Relaxed surfaces of Cu27Sn24Pb2Bi4 (C2/m)

Miller indices refer to the conventional cell with roughly a = 7.1 Å, b = 12.4 Å, c = 25.5 Å, beta = 90.0°. A slab's termination, or an adsorbate's site, needn't be the most stable one. Unless it was free, the lattice is the bulk crystal's, which may come from another functional.

A (001) slab with H added as an adsorbate (4 Bi, 27 Cu, 1 H, 2 Pb and 24 Sn atoms), relaxed in r2SCAN with the first 30 atoms held:
58
Lattice="7.1392 0 0 -3.5571 6.19 0 0 0 37.4185" pbc="T T F"
Bi 2.383 0.005 6.038
Bi -1.183 2.068 6.038
Pb 2.391 4.132 5.959
Cu 0.015 0.026 7.385
Cu 3.588 2.045 7.384
Cu -0.015 4.13 7.384
Sn 1.212 2.095 8.498
Sn 4.735 4.128 8.498
Sn 1.22 6.162 8.498
Cu 0.013 0.023 9.911
Cu 3.588 2.044 9.91
Cu -0.016 4.129 9.91
Sn 2.383 0.003 11.158
Sn -1.184 2.067 11.158
Sn 2.39 4.13 11.151
Cu 0.002 0.004 12.419
Cu 3.575 2.063 12.419
Cu 0.008 4.128 12.419
Sn 1.196 2.067 13.668
Sn 4.762 4.126 13.667
Sn 1.204 6.185 13.667
Cu 0.001 0.002 14.936
Cu 3.575 2.063 14.936
Cu 0.008 4.128 14.936
Sn 2.382 0.001 16.209
Sn -1.186 2.066 16.209
Sn 2.39 4.13 16.201
Cu 0 0 17.459
Cu 3.571 2.065 17.459
Cu 0.011 4.125 17.459
Sn 1.191 2.068 18.676
Sn -2.369 4.127 18.676
Sn 1.199 6.186 18.677
Cu 0.003 0.001 19.956
Cu 3.574 2.064 19.956
Cu 0.006 4.135 19.967
Sn 2.38 0.008 21.237
Sn -1.18 2.073 21.214
Sn 2.385 4.131 21.216
Cu -0.005 0.01 22.452
Cu 3.572 2.075 22.452
Cu 0.012 4.124 22.487
Sn 4.761 0.013 23.714
Sn 1.197 2.059 23.732
Sn 4.758 4.132 23.714
Cu 3.593 2.066 24.94
Cu 3.576 6.178 24.94
Cu -0.009 4.164 24.999
Sn 2.364 0.041 26.34
Sn -1.188 2.094 26.315
Sn 2.373 4.151 26.316
Cu -0.026 0.047 27.423
Cu 3.553 2.115 27.424
Cu -0.011 4.169 27.53
Bi 4.807 0.138 28.778
Bi 4.63 4.158 28.778
H 0.351 3.508 28.913
Pb 1.382 1.739 29.093

A (001) slab (4 Bi, 27 Cu, 2 Pb and 24 Sn atoms), relaxed in r2SCAN with the first 30 atoms held:
57
Lattice="7.1392 0 0 -3.5571 6.19 0 0 0 37.4185" pbc="T T F"
Bi 2.383 0.005 6.038
Bi -1.183 2.068 6.038
Pb 2.391 4.132 5.959
Cu 0.015 0.026 7.385
Cu 3.588 2.045 7.384
Cu -0.015 4.13 7.384
Sn 1.212 2.095 8.498
Sn 4.735 4.128 8.498
Sn 1.22 6.162 8.498
Cu 0.013 0.023 9.911
Cu 3.588 2.044 9.91
Cu -0.016 4.129 9.91
Sn 2.383 0.003 11.158
Sn -1.184 2.067 11.158
Sn 2.39 4.13 11.151
Cu 0.002 0.004 12.419
Cu 3.575 2.063 12.419
Cu 0.008 4.128 12.419
Sn 1.196 2.067 13.668
Sn 4.762 4.126 13.667
Sn 1.204 6.185 13.667
Cu 0.001 0.002 14.936
Cu 3.575 2.063 14.936
Cu 0.008 4.128 14.936
Sn 2.382 0.001 16.209
Sn -1.186 2.066 16.209
Sn 2.39 4.13 16.201
Cu 0 0 17.459
Cu 3.571 2.065 17.459
Cu 0.011 4.125 17.459
Sn 1.194 2.062 18.67
Sn 4.766 4.125 18.673
Sn 1.202 6.187 18.673
Cu 0 0 19.961
Cu 3.574 2.065 19.961
Cu 0.011 4.126 19.962
Sn 2.38 0.007 21.223
Sn -1.179 2.066 21.223
Sn 2.388 4.126 21.225
Cu 0 0 22.465
Cu 3.577 2.064 22.465
Cu 0.007 4.13 22.465
Sn 4.758 0.001 23.73
Sn 1.194 2.064 23.728
Sn -2.37 4.127 23.73
Cu 3.599 2.068 24.957
Cu -0.002 4.15 24.957
Cu 3.57 6.174 24.957
Sn 2.366 0.035 26.341
Sn -1.151 2.071 26.344
Sn 2.374 4.106 26.346
Cu 3.595 2.069 27.468
Cu 0 4.15 27.467
Cu 3.573 6.177 27.468
Bi 4.755 0.004 28.811
Bi -2.367 4.132 28.81
Pb 1.193 2.062 28.906
